Relaxed point defects in SmIr3B2 (P6/mmm)

Each is one defect in a periodic cell, named by the atoms that it adds and removes. Nearby atoms may have rearranged, and its site needn't be the most stable one. Unless it was free, the lattice is the bulk crystal's, which may come from another functional.

One interstitial H atom (B4HIr6Sm2), relaxed in r2SCAN with the lattice free:
13
Lattice="2.779 4.7676 0.0001 -2.7394 4.7447 0.0001 0 -0.0001 6.3296" pbc="T T T"
B -0.003 3.152 0.029
B 0.061 6.352 0.027
Sm 2.666 4.693 0.065
Ir 1.348 2.34 1.591
Ir -0.031 4.728 1.591
Ir 1.372 7.109 1.591
Sm 2.666 4.693 3.116
B -0.003 3.152 3.153
B 0.061 6.352 3.154
Ir 1.355 2.386 4.755
Ir 0.013 4.71 4.755
H -1.562 5.415 4.755
Ir 1.387 7.117 4.755
